Relaxed crystal structures

NaMg2AlS4 (Pmn21), relaxed in r2SCAN+rVV10:
{"group": "Pmn2_1", "cell": {"a": 8.389, "b": 6.748, "c": 6.413}, "sites": [["Mg", "4b", 0.2537, 0.3286, 0], ["Na", "2a", 0, 0.8356, 0.9883], ["Al", "2a", 0, 0.1815, 0.5044], ["S", "4b", 0.2199, 0.3295, 0.3795], ["S", "2a", 0, 0.2157, 0.854], ["S", "2a", 0, 0.8561, 0.4177]]}
